Relaxed structures from a DFT study of interstitial O near the interface of SiO2 on Si3N4

They can include metastable forms and reference structures, such as a clean host or a free molecule. Learned potentials proposed many of the starting structures, and made any amorphous part.

A periodic cell (H11N81O76Si97), relaxed in r2SCAN:
265
Lattice="11.3 0 0 0 11.3 0 0.0291 0.0511 25.4063" pbc="T T T"
O 6.3 10.134 0.133
Si 6.873 8.617 0.248
N 1.787 6.456 0.305
Si 3.208 9.726 0.303
O 10.511 10.585 0.315
O 8.983 5.907 0.368
N 10.715 7.858 0.428
Si 9.627 2.235 0.655
O 4.981 5.923 0.786
N 4.181 8.36 0.811
O 11.08 2.929 0.909
N 1.667 9.262 0.856
Si 1.149 1.997 1.033
Si 6.114 4.801 1.067
N 3.771 11.139 1.084
N 8.293 3.083 1.245
Si 3.478 3.81 1.284
Si 5.503 10.901 1.273
Si 10.006 6.609 1.408
N 6.256 1.032 1.594
O 2.559 2.517 1.639
N 5.084 3.504 1.701
N 9.256 0.858 1.807
N 6.632 7.956 1.832
Si 1.525 6.111 1.922
Si 10.616 11.117 1.877
Si 7.766 1.586 2.043
N 11.203 5.492 1.975
N 0.674 0.87 2.202
N 2.711 4.941 2.291
N 7.105 5.274 2.415
Si 5.031 8.404 2.369
Si 1.301 9.178 2.551
Si 5.512 2.15 2.706
Si 8.033 3.881 2.753
N 10.979 9.755 2.842
N 5.207 10.043 2.794
N 9.156 7.082 2.912
H 10.266 9.041 2.948
Si 3.757 11.004 2.878
Si 7.401 6.912 2.951
N 1.487 7.523 3.024
N 7.074 2.543 3.378
Si 10.979 4.605 3.428
H 3.653 6.846 3.459
N 2.381 10.163 3.493
N 4.31 1.248 3.625
N 0.877 3.412 3.712
N 9.48 3.843 3.688
N 4.416 7.468 3.683
Si 0.701 1.685 3.811
Si 2.39 4.216 3.805
H 9.701 1.811 4.026
N 10.452 1.268 4.42
N 11.185 5.982 4.623
Si 9.675 6.697 4.558
N 6.844 7.331 4.588
N 2.438 5.64 4.686
Si 1.374 6.9 4.661
N 1.952 1.131 4.884
N 3.455 3.501 4.94
Si 3.52 1.843 5.093
Si 1.887 10.702 5.071
H 7.331 2.464 5.188
N 8.489 5.522 5.179
Si 5.257 7.185 5.153
Si 9.024 3.949 5.403
N 0.319 10.401 5.64
Si 10.27 0.308 5.763
N 8.002 2.688 5.932
Si 3.325 4.95 5.916
Si 7.799 6.815 5.946
N 9.271 7.769 5.856
N 4.872 5.648 6.022
N 1.923 7.699 6.11
H 10.982 4.737 6.243
N 3.072 10.147 6.216
N 8.904 10.686 6.261
H 5.531 10.686 6.402
N 10.281 4.052 6.505
N 5.087 8.273 6.533
N 4.141 1.54 6.696
Si 3.383 8.528 6.753
Si 9.291 9.088 6.885
Si 4.265 11.136 6.969
N 10.764 0.861 7.281
N 2.28 5.123 7.317
Si 0.369 10.648 7.338
N 6.997 6.533 7.42
Si 7.435 2.456 7.534
Si 5.775 5.256 7.454
Si 1.871 6.774 7.6
N 6.038 3.527 7.671
N 7.685 9.146 7.73
Si 7.954 10.88 7.732
N 6.764 0.844 7.918
Si 6.32 8.123 7.86
N 10.75 9.336 7.932
Si 4.636 2.551 8.111
Si 10.256 3.689 8.138
N 1.637 0.168 8.157
N 0.59 3.118 8.324
N 3.17 7.667 8.273
Si 0.541 1.454 8.43
N 8.915 2.643 8.454
Si 1.927 4.085 8.639
N 0.55 6.983 8.633
N 4.205 10.812 8.693
N 3.231 3.107 8.917
N 4.873 5.534 8.868
Si 5.642 0.348 9.243
Si 0.309 8.594 9.187
N 8.859 11.129 9.167
N 10.157 4.852 9.376
H 9.24 5.253 9.526
Si 4.261 7.011 9.451
N 5.587 8.135 9.472
Si 2.596 10.931 9.452
Si 9.393 1.421 9.573
H 5.226 4.966 9.631
N 5.052 1.832 9.715
Si 0.107 5.884 9.876
N 1.694 9.506 9.9
N 11.074 1.191 9.972
N 1.588 4.955 10.127
N 6.444 10.614 10.298
Si 3.528 2.282 10.432
N 2.395 0.947 10.689
Si 8.04 11.134 10.657
N 11.03 8.345 10.794
Si 5.815 9.115 10.864
N 8.425 1.537 10.964
N 10.653 6.963 10.989
N 3.802 6.515 11.057
Si 2.822 5.054 11.334
Si 0.633 0.758 11.38
Si 1.168 9.044 11.496
N 3.607 3.503 11.677
O 6.975 8.718 11.964
N 4.403 9.151 11.951
N 8.703 10.705 12.209
H 8.789 5.595 12.287
N 0.92 10.538 12.285
Si 3.7 7.613 12.396
Si 9.079 1.128 12.469
Si 9.864 6.575 12.464
N 1.935 7.866 12.513
N 10.786 1.512 12.591
O 2.258 5.335 12.836
O 5.516 4.824 12.974
H 9.907 8.857 13.016
Si 7.406 9.946 12.991
N 6.069 11.091 12.997
Si 4.473 3.572 13.221
O 11.08 5.848 13.278
N 9.444 8.001 13.301
Si 4.596 10.273 13.318
Si 1.262 6.486 13.38
O 5.412 2.293 13.473
O 3.241 11.154 13.501
O 8.042 1.634 13.634
Si 1.702 10.684 13.81
Si 6.49 1.195 13.892
N 4.537 7.089 13.905
Si 5.897 5.986 14.036
Si 0.102 1.808 14.136
O 7.32 6.816 14.095
O 1.197 2.987 14.185
O 0.872 0.471 14.64
O 3.589 3.704 14.615
Si 8.347 8.015 14.606
O 1.713 9.388 14.75
N 7.593 9.552 14.662
O 1.424 6.786 14.949
N 4.901 9.626 14.904
O 10.231 2.126 15.181
O 6.369 0.646 15.432
Si 2.245 3.232 15.41
O 6.081 5.133 15.418
Si 4.609 8.03 15.377
Si 6.313 10.314 15.633
Si 1.79 8.126 15.743
O 9.098 7.872 16.03
O 2.463 1.818 16.224
O 5.819 7.477 16.346
O 3.291 7.932 16.296
O 1.515 4.279 16.46
Si 10.209 2.034 16.787
O 10.607 5.904 16.794
Si 6.404 6 16.751
O 0.848 8.352 17.012
O 8.735 1.551 17.176
Si 9.361 6.832 17.235
O 6.191 10.081 17.243
O 0.098 1.082 17.311
O 7.935 6.039 17.286
Si 1.7 0.967 17.418
Si 0.205 4.686 17.37
O 10.458 3.466 17.453
O 1.962 10.66 17.608
O 5.559 5.277 17.887
Si 1.211 9.355 18.236
O 4.726 2.884 18.354
Si 7.993 1.835 18.575
O 7.324 3.313 18.626
Si 5.834 10.85 18.632
O 4.378 0.247 18.734
O 2.286 1.711 18.736
O 9.696 7.529 18.677
O 6.828 0.783 18.782
Si 5.85 3.976 18.786
O 11.066 9.789 18.827
O 0.582 5.066 18.884
Si 3.86 1.741 19.113
O 2.089 8.483 19.303
Si 9.958 8.865 19.575
O 9.087 1.514 19.716
O 8.528 9.579 19.776
O 6.007 9.892 19.937
O 3.828 6.551 20.219
O 5.743 4.595 20.267
Si 0.731 4.971 20.488
Si 2.51 7.472 20.515
O 3.974 2.178 20.663
O 1.843 3.823 20.728
O 1.3 6.445 20.919
Si 7.346 9.867 20.861
Si 4.826 5.618 21.119
O 10.568 8.73 21.082
Si 8.973 1.001 21.248
O 10.646 4.548 21.279
O 7.664 0.045 21.499
Si 3.137 3.262 21.517
O 10.239 0.067 21.62
O 2.918 8.424 21.77
O 8.942 2.418 22.039
O 3.961 4.571 22.017
O 5.78 6.558 21.993
O 7.248 8.735 22.018
Si 10.832 9.957 22.142
O 1.12 10.251 22.342
Si 10.034 3.556 22.452
O 2.653 2.433 22.791
Si 6.808 7.418 22.88
O 11.271 2.666 22.974
Si 2.187 9.205 22.966
O 8.094 6.5 23.271
O 10.123 9.465 23.502
Si 1.395 2.912 23.656
O 9.335 4.337 23.694
O 1.442 4.595 23.724
O 1.254 8.149 23.777
O 3.674 6.547 23.988
O 3.216 9.833 24.061
Si 8.325 5.371 24.428
N 6.111 7.781 24.401
Si 2.539 5.489 24.541
H 9.538 1.79 24.693
O 1.491 1.847 24.879
O 6.907 4.775 25.001
O 3.364 4.223 25.142
Si 4.694 7.165 25.125
Si 9.96 9.264 25.089
Si 1.066 7.98 25.366
O 8.443 8.884 25.363

A periodic cell (H11N81O76Si97), relaxed in r2SCAN:
265
Lattice="11.3 0 0 0 11.3 0 0.0291 0.0511 25.4063" pbc="T T T"
O 6.302 10.151 0.135
Si 6.872 8.631 0.242
N 1.795 6.476 0.33
Si 3.211 9.739 0.306
O 10.509 10.596 0.314
O 8.996 5.908 0.367
N 10.718 7.87 0.424
Si 9.629 2.256 0.67
O 4.99 5.936 0.787
N 4.186 8.374 0.811
O 11.081 2.95 0.924
N 1.671 9.274 0.868
Si 1.152 2.019 1.044
Si 6.122 4.812 1.072
N 3.774 11.155 1.085
N 8.298 3.102 1.269
Si 3.478 3.833 1.31
Si 5.507 10.919 1.277
Si 10.01 6.622 1.406
N 6.262 1.049 1.606
O 2.557 2.541 1.657
N 5.087 3.522 1.714
N 9.26 0.873 1.815
N 6.63 7.973 1.829
Si 1.528 6.134 1.95
Si 10.619 11.131 1.876
N 11.207 5.51 1.989
Si 7.772 1.602 2.06
N 0.675 0.887 2.208
N 2.717 4.965 2.325
N 7.108 5.29 2.422
Si 5.031 8.422 2.371
Si 1.302 9.194 2.565
Si 5.516 2.166 2.716
Si 8.036 3.899 2.78
N 10.979 9.773 2.847
N 5.206 10.062 2.797
Si 7.397 6.93 2.95
N 9.153 7.106 2.903
H 10.266 9.058 2.946
Si 3.757 11.025 2.88
N 1.479 7.544 3.062
N 7.076 2.556 3.398
Si 10.981 4.616 3.44
H 3.632 6.884 3.466
N 2.383 10.184 3.501
N 4.306 1.271 3.628
N 0.88 3.426 3.731
N 9.489 3.849 3.713
N 4.408 7.489 3.687
Si 0.706 1.696 3.822
Si 2.387 4.242 3.839
H 9.712 1.834 4.062
N 10.462 1.278 4.441
Si 9.662 6.712 4.542
N 11.169 5.992 4.634
N 6.833 7.367 4.585
N 2.424 5.667 4.723
Si 1.349 6.918 4.707
N 1.956 1.141 4.899
N 3.438 3.521 4.983
Si 3.523 1.859 5.103
N 8.455 5.54 5.138
Si 1.892 10.712 5.085
H 7.387 2.455 5.197
Si 5.248 7.204 5.158
Si 9.029 3.99 5.431
N 0.326 10.4 5.657
Si 10.281 0.305 5.774
N 8.048 2.693 5.947
Si 7.791 6.833 5.933
N 9.27 7.772 5.854
Si 3.313 4.981 5.953
N 4.87 5.661 6.025
N 1.86 7.702 6.191
N 3.075 10.142 6.225
H 10.915 4.889 6.311
N 8.916 10.68 6.273
H 5.55 10.675 6.407
N 10.224 4.202 6.592
N 5.071 8.274 6.553
N 4.17 1.532 6.685
Si 3.361 8.524 6.784
Si 9.294 9.081 6.894
Si 4.28 11.127 6.965
N 10.753 0.847 7.302
N 2.274 5.158 7.363
Si 5.79 5.265 7.443
N 7.005 6.547 7.411
Si 0.368 10.632 7.361
Si 7.463 2.472 7.543
N 6.063 3.536 7.656
Si 1.836 6.792 7.71
N 7.697 9.154 7.749
Si 7.978 10.889 7.75
N 6.79 0.857 7.917
Si 6.327 8.133 7.863
N 10.763 9.293 7.944
Si 4.674 2.542 8.093
N 1.636 0.176 8.159
Si 10.265 3.743 8.198
N 0.6 3.13 8.284
N 3.165 7.686 8.311
Si 0.54 1.466 8.424
N 8.929 2.686 8.488
Si 1.962 4.053 8.629
N 4.216 10.828 8.693
N 3.269 3.084 8.889
N 4.894 5.542 8.857
N 0.577 6.968 8.893
Si 5.658 0.358 9.239
N 8.871 11.158 9.193
Si 0.253 8.621 9.287
Si 4.287 7.02 9.447
N 10.218 4.836 9.518
N 5.608 8.148 9.474
Si 2.601 10.941 9.452
Si 9.403 1.454 9.598
H 5.256 4.981 9.62
N 5.095 1.847 9.713
H 9.31 4.993 9.932
N 1.702 9.519 9.898
N 11.086 1.242 9.979
Si 0.236 5.742 10.087
N 1.689 4.837 10.158
N 6.455 10.637 10.306
Si 3.567 2.288 10.427
N 2.415 0.976 10.678
Si 8.039 11.176 10.681
N 10.889 8.68 10.864
Si 5.829 9.137 10.866
N 8.431 1.576 10.988
N 3.839 6.515 11.035
H 8.679 7.141 11.047
Si 0.647 0.835 11.388
Si 2.916 5.037 11.352
Si 1.168 9.165 11.503
N 3.668 3.486 11.701
N 11.103 6.364 11.71
Si 9.87 7.643 11.741
N 4.418 9.176 11.934
O 7.002 8.749 11.96
N 8.695 10.746 12.232
N 0.944 10.646 12.298
Si 3.693 7.629 12.353
Si 9.082 1.164 12.497
N 1.956 7.948 12.457
N 10.784 1.579 12.602
O 2.301 5.432 12.802
O 5.594 4.781 12.925
O 11.057 5.406 12.865
Si 7.413 9.96 13.014
N 6.071 11.086 13.034
Si 1.077 6.48 13.089
Si 4.529 3.564 13.246
N 9.621 8.17 13.337
Si 4.592 10.265 13.326
O 3.257 11.171 13.534
O 5.429 2.278 13.573
H 10.223 8.959 13.559
O 8.051 1.628 13.687
N 4.627 7.072 13.79
Si 1.704 10.753 13.824
Si 5.993 5.991 13.927
O 7.442 6.789 13.904
Si 6.505 1.167 13.959
Si 0.12 1.897 14.135
O 1.238 3.055 14.169
Si 8.406 7.968 14.538
O 0.888 0.556 14.642
O 3.623 3.755 14.623
O 0.947 6.877 14.668
O 1.596 9.439 14.725
N 7.573 9.476 14.662
N 4.853 9.579 14.909
O 10.276 2.233 15.204
O 6.202 5.172 15.326
Si 4.545 7.951 15.279
Si 2.269 3.284 15.411
O 6.383 0.565 15.477
Si 1.604 8.057 15.55
Si 6.287 10.224 15.645
O 3.119 7.691 15.975
O 9.132 7.8 15.968
O 2.46 1.866 16.233
O 5.71 7.437 16.319
O 1.533 4.341 16.452
Si 6.372 5.99 16.71
Si 10.25 2.031 16.802
O 10.543 5.826 16.822
O 0.831 8.29 16.938
O 8.76 1.567 17.152
Si 9.337 6.813 17.231
O 0.102 1.01 17.271
O 7.871 6.099 17.323
O 6.164 9.991 17.255
Si 1.708 0.932 17.38
Si 0.228 4.683 17.4
O 1.984 10.615 17.521
O 10.567 3.403 17.562
O 5.505 5.179 17.766
Si 1.226 9.305 18.146
O 4.706 2.829 18.359
Si 7.991 1.81 18.543
O 7.302 3.278 18.593
Si 5.839 10.802 18.627
O 6.845 0.731 18.718
O 2.276 1.633 18.731
Si 5.826 3.941 18.738
O 9.692 7.536 18.654
O 4.385 0.199 18.757
O 11.097 9.758 18.769
O 0.625 5.125 18.892
Si 3.845 1.686 19.123
O 2.102 8.447 19.236
Si 9.984 8.87 19.549
O 9.074 1.506 19.698
O 8.558 9.591 19.772
O 6.031 9.868 19.945
O 5.747 4.628 20.193
O 3.841 6.572 20.207
Si 0.751 4.991 20.496
Si 2.518 7.487 20.492
O 3.953 2.146 20.668
O 1.851 3.827 20.726
O 1.323 6.458 20.941
Si 7.373 9.863 20.86
Si 4.843 5.626 21.087
O 10.603 8.749 21.058
Si 8.98 1.006 21.234
O 10.661 4.563 21.278
O 7.674 0.046 21.494
Si 3.146 3.262 21.511
O 10.248 0.076 21.607
O 2.91 8.459 21.739
O 8.96 2.427 22.019
O 3.994 4.565 21.981
O 5.798 6.554 21.977
O 7.277 8.732 22.018
Si 10.843 9.968 22.132
Si 10.046 3.565 22.445
O 1.124 10.27 22.357
O 2.668 2.462 22.807
Si 6.817 7.419 22.875
O 11.284 2.682 22.975
Si 2.193 9.216 22.962
O 8.099 6.501 23.276
O 10.129 9.471 23.492
Si 1.404 2.934 23.664
O 9.337 4.338 23.689
O 1.445 4.618 23.734
O 1.272 8.155 23.782
O 3.674 6.556 23.993
O 3.221 9.841 24.062
Si 8.332 5.372 24.43
N 6.112 7.794 24.393
Si 2.538 5.508 24.561
H 9.538 1.816 24.707
O 1.494 1.873 24.89
O 6.914 4.778 25.007
Si 4.699 7.177 25.126
Si 9.962 9.275 25.081
O 3.356 4.243 25.168
Si 1.072 7.995 25.373
O 8.444 8.893 25.353

A periodic cell (H11N81O76Si97, charge +1, net moment 1 μB), relaxed in r2SCAN:
265
Lattice="11.3 0 0 0 11.3 0 0.0291 0.0511 25.4063" pbc="T T T"
O 6.309 10.125 0.142
N 1.797 6.449 0.311
Si 6.883 8.609 0.254
Si 3.217 9.719 0.314
O 10.521 10.575 0.316
O 8.991 5.899 0.376
N 10.724 7.849 0.434
Si 9.637 2.227 0.66
O 4.991 5.915 0.792
N 4.191 8.352 0.818
O 11.09 2.919 0.916
N 1.676 9.253 0.866
Si 1.16 1.989 1.037
Si 6.124 4.792 1.07
N 3.78 11.131 1.097
N 8.301 3.072 1.25
Si 3.488 3.8 1.289
Si 5.512 10.892 1.282
Si 10.015 6.6 1.413
N 6.264 1.022 1.604
O 2.568 2.51 1.649
N 5.094 3.495 1.708
N 9.268 0.849 1.815
N 6.642 7.948 1.84
Si 1.535 6.101 1.926
Si 10.627 11.106 1.878
Si 7.776 1.574 2.048
N 11.212 5.483 1.982
N 0.683 0.861 2.208
N 2.722 4.933 2.298
N 7.113 5.264 2.422
Si 5.04 8.395 2.374
Si 1.308 9.168 2.558
Si 5.522 2.141 2.712
Si 8.041 3.87 2.756
N 5.215 10.033 2.805
N 9.165 7.069 2.923
N 10.987 9.748 2.851
Si 3.767 10.993 2.886
Si 7.41 6.9 2.954
N 1.494 7.513 3.032
H 10.273 9.033 2.95
N 7.085 2.532 3.387
Si 10.988 4.592 3.43
H 3.664 6.834 3.462
N 2.389 10.151 3.504
N 4.318 1.237 3.635
N 0.886 3.4 3.721
N 9.489 3.83 3.692
N 4.424 7.457 3.691
Si 0.709 1.674 3.814
Si 2.399 4.204 3.807
H 9.703 1.768 4.011
N 10.462 1.26 4.434
N 11.193 5.967 4.635
Si 9.683 6.679 4.563
N 6.854 7.316 4.599
N 2.446 5.628 4.694
Si 1.38 6.886 4.662
N 1.956 1.119 4.898
N 3.463 3.488 4.949
Si 3.526 1.83 5.096
Si 1.893 10.691 5.077
H 7.343 2.442 5.191
N 8.497 5.503 5.192
Si 5.265 7.171 5.156
Si 9.031 3.928 5.403
N 0.325 10.384 5.654
Si 10.277 0.294 5.768
N 8.009 2.667 5.941
Si 3.334 4.935 5.917
N 9.279 7.749 5.871
N 4.878 5.636 6.035
Si 7.806 6.794 5.954
N 1.929 7.685 6.119
H 10.991 4.714 6.241
N 3.076 10.135 6.23
N 8.911 10.67 6.272
H 5.54 10.667 6.422
N 10.287 4.033 6.51
N 5.093 8.257 6.546
N 4.148 1.524 6.707
Si 3.388 8.515 6.756
Si 9.294 9.069 6.89
Si 4.27 11.121 6.977
N 10.765 0.843 7.296
N 2.288 5.109 7.323
Si 0.373 10.632 7.348
N 7.005 6.517 7.435
Si 7.439 2.443 7.539
Si 5.779 5.243 7.463
Si 1.881 6.759 7.6
N 6.044 3.513 7.685
N 7.691 9.132 7.748
Si 7.96 10.864 7.736
N 6.772 0.829 7.936
Si 6.327 8.107 7.862
N 10.752 9.323 7.953
Si 4.643 2.534 8.114
Si 10.258 3.672 8.138
N 1.639 0.15 8.175
N 0.589 3.101 8.338
N 3.172 7.658 8.285
Si 0.544 1.438 8.437
N 8.917 2.632 8.47
Si 1.936 4.061 8.628
N 0.559 6.969 8.645
N 4.21 10.797 8.709
N 3.234 3.083 8.922
N 4.876 5.518 8.882
Si 0.315 8.576 9.193
N 8.868 11.113 9.177
Si 5.646 0.338 9.252
N 10.156 4.845 9.381
H 9.244 5.275 9.487
Si 4.263 6.997 9.454
N 5.597 8.116 9.489
Si 2.604 10.917 9.461
Si 9.402 1.408 9.578
H 5.237 4.954 9.644
N 5.059 1.819 9.73
Si 0.13 5.849 9.86
N 1.694 9.488 9.917
N 11.081 1.18 9.986
N 1.593 4.929 10.122
N 6.449 10.604 10.317
Si 3.532 2.268 10.437
N 2.402 0.928 10.71
Si 8.045 11.123 10.655
N 11.036 8.314 10.818
Si 5.822 9.105 10.866
N 8.436 1.514 10.98
N 10.739 6.922 11.044
N 3.788 6.51 11.067
Si 2.815 5.042 11.329
Si 0.644 0.751 11.388
Si 1.181 9.04 11.51
N 3.604 3.498 11.682
O 6.981 8.732 12.003
N 4.408 9.156 11.957
N 8.697 10.675 12.226
N 0.911 10.522 12.307
Si 3.709 7.617 12.394
Si 9.094 1.117 12.482
Si 9.896 6.511 12.469
N 1.944 7.867 12.543
N 10.793 1.499 12.606
H 9.41 8.886 12.618
O 2.192 5.306 12.816
O 5.515 4.836 12.937
Si 7.341 10.01 13.001
N 6.033 11.135 13.004
Si 4.472 3.586 13.216
N 9.563 8.124 13.312
Si 4.574 10.286 13.32
Si 1.302 6.494 13.427
O 5.431 2.332 13.497
O 11.054 5.961 13.458
O 3.22 11.154 13.522
O 8.052 1.609 13.65
H 10.416 8.418 13.795
Si 1.687 10.674 13.837
Si 6.489 1.223 13.915
N 4.56 7.091 13.898
Si 5.92 5.991 13.989
O 7.371 6.832 13.957
Si 0.108 1.804 14.153
O 1.224 2.963 14.182
O 3.596 3.734 14.612
Si 8.273 8.031 14.621
O 0.848 0.45 14.666
N 7.572 9.569 14.664
O 1.699 9.368 14.77
N 4.904 9.633 14.897
O 1.533 6.771 14.988
O 10.24 2.155 15.187
O 6.361 0.661 15.448
Si 2.264 3.222 15.414
O 6.186 5.15 15.357
Si 4.646 8.032 15.37
Si 6.284 10.338 15.661
Si 1.849 8.125 15.789
O 9.173 7.82 15.928
O 2.492 1.805 16.213
O 5.904 7.478 16.279
O 3.358 7.949 16.328
O 1.528 4.259 16.465
Si 6.457 5.989 16.72
Si 10.219 2.049 16.797
O 10.658 5.909 16.783
O 0.889 8.341 17.04
O 8.747 1.552 17.175
Si 9.413 6.832 17.212
O 0.117 1.102 17.304
O 7.982 6.056 17.254
O 6.17 10.075 17.256
Si 1.718 0.974 17.419
Si 0.23 4.68 17.387
O 10.458 3.482 17.465
O 1.974 10.666 17.604
O 5.587 5.261 17.823
O 4.732 2.89 18.342
Si 1.229 9.369 18.26
Si 8.003 1.833 18.578
O 7.333 3.313 18.613
O 9.713 7.572 18.626
O 4.38 0.255 18.744
O 2.297 1.727 18.731
Si 5.832 10.854 18.657
O 6.835 0.78 18.766
Si 5.86 3.979 18.767
O 11.074 9.81 18.818
O 0.601 5.073 18.894
Si 3.869 1.753 19.117
O 2.103 8.507 19.328
Si 9.966 8.887 19.57
O 9.094 1.511 19.715
O 8.527 9.578 19.77
O 6.013 9.895 19.952
O 5.754 4.63 20.229
O 3.837 6.563 20.216
Si 0.749 4.977 20.504
Si 2.524 7.482 20.533
O 3.994 2.191 20.662
O 1.866 3.833 20.732
O 1.31 6.455 20.925
Si 7.357 9.867 20.875
Si 4.841 5.632 21.113
O 10.578 8.734 21.07
Si 8.986 1.003 21.254
O 10.663 4.55 21.286
O 7.674 0.049 21.498
Si 3.158 3.271 21.525
O 10.248 0.062 21.618
O 2.938 8.426 21.787
O 8.959 2.421 22.037
O 3.993 4.575 22.011
O 5.798 6.568 21.984
O 7.269 8.736 22.027
Si 10.843 9.953 22.145
O 1.13 10.245 22.342
Si 10.051 3.555 22.46
O 2.673 2.436 22.794
Si 6.824 7.416 22.888
O 11.289 2.662 22.974
Si 2.197 9.207 22.979
O 8.106 6.492 23.276
O 10.132 9.454 23.501
Si 1.412 2.909 23.659
O 9.351 4.332 23.702
O 1.456 4.593 23.721
O 1.264 8.148 23.785
O 3.686 6.54 23.992
O 3.224 9.836 24.073
Si 8.335 5.364 24.434
N 6.122 7.775 24.406
Si 2.55 5.484 24.547
H 9.549 1.78 24.698
O 1.505 1.845 24.883
O 6.917 4.767 25.005
O 3.37 4.215 25.148
Si 4.705 7.157 25.13
Si 9.969 9.254 25.09
Si 1.076 7.973 25.373
O 8.453 8.875 25.365
